Relaxed structures from a DFT study of the aqueous cleavage of the Si-O bond of Si(CH3)2F-OSiH3 (a cluster model of a low-k organosilicate) by OH⁻; 3 further explicit waters

They can include metastable forms and fragments. Learned potentials proposed many of the starting structures.

The reactants' complex (2 C, 1 F, 16 H, 5 O and 2 Si atoms, charge -1, singlet), relaxed in B3LYP-D4 in a continuum of water:
26
pbc="F F F"
C 0.537 -1.644 -1.498
Si -0.723 -1.223 -0.225
C -2.162 -2.369 -0.092
F 0.024 -1.229 1.235
O -1.227 0.332 -0.435
Si -2.408 1.39 0.048
O 2.277 1.873 0.692
O 0.433 1.46 2.503
O 3.478 -0.441 0.723
O 0.987 2.003 -1.581
H 1.357 -0.909 -1.502
H 0.076 -1.653 -2.498
H 0.959 -2.643 -1.303
H -1.823 -3.397 0.113
H -2.73 -2.375 -1.037
H -2.841 -2.058 0.719
H -2.877 1.041 1.41
H -1.836 2.753 0.034
H -3.544 1.311 -0.901
H 2.875 2.61 0.878
H 0.177 0.545 2.313
H 1.157 1.654 1.817
H 3.025 0.471 0.699
H 3.081 -0.933 -0.01
H 1.511 1.99 -0.713
H 0.217 1.443 -1.388

The products' complex (2 C, 1 F, 16 H, 5 O and 2 Si atoms, charge -1, singlet), relaxed in B3LYP-D4 in a continuum of water:
26
pbc="F F F"
C -2.598 2.342 0.085
Si -1.631 0.785 -0.138
C -2.428 -0.75 0.519
F -1.49 0.544 -1.767
O 1.409 -1.034 0.371
Si 1.354 -2.168 1.52
O 1.921 2.496 -0.801
O 3.551 0.214 -0.523
O 0.622 -1.614 -2.13
O -0.114 0.994 0.434
H -2.737 2.553 1.158
H -2.075 3.199 -0.37
H -3.594 2.254 -0.379
H -2.533 -0.689 1.614
H -1.82 -1.638 0.282
H -3.43 -0.891 0.083
H 0.813 -3.468 1.016
H 2.702 -2.467 2.093
H 0.483 -1.767 2.668
H 2.576 1.762 -0.774
H 2.77 -0.315 -0.176
H 3.779 -0.201 -1.368
H 0.923 -1.428 -1.197
H -0.087 -0.971 -2.282
H 0.504 0.166 0.449
H 1.129 2.091 -0.386

An intermediate (2 C, 1 F, 16 H, 5 O and 2 Si atoms, charge -1, singlet), relaxed in B3LYP-D4 in a continuum of water:
26
pbc="F F F"
C 0.956 1.393 -0.22
Si -0.689 0.476 -0.233
C -2.269 1.355 0.28
F -0.921 0.907 -1.977
O -0.383 -0.226 1.447
Si -0.643 0.252 2.976
O 1.601 -1.994 -1.759
O -0.795 -1.148 -0.784
O 1.096 0.137 -3.632
O 1.889 -1.853 1.174
H 1.768 0.696 -0.487
H 1.185 1.788 0.782
H 0.982 2.223 -0.943
H -2.737 1.916 -0.542
H -2.067 2.066 1.1
H -3.003 0.627 0.663
H -2.065 0.085 3.391
H -0.288 1.684 3.194
H 0.193 -0.567 3.896
H 1.541 -2.891 -2.121
H -0.838 -1.747 -0.024
H 0.677 -1.759 -1.485
H 1.423 -0.628 -3.117
H 0.35 0.466 -3.084
H 1.941 -1.972 0.206
H 1.095 -1.284 1.299
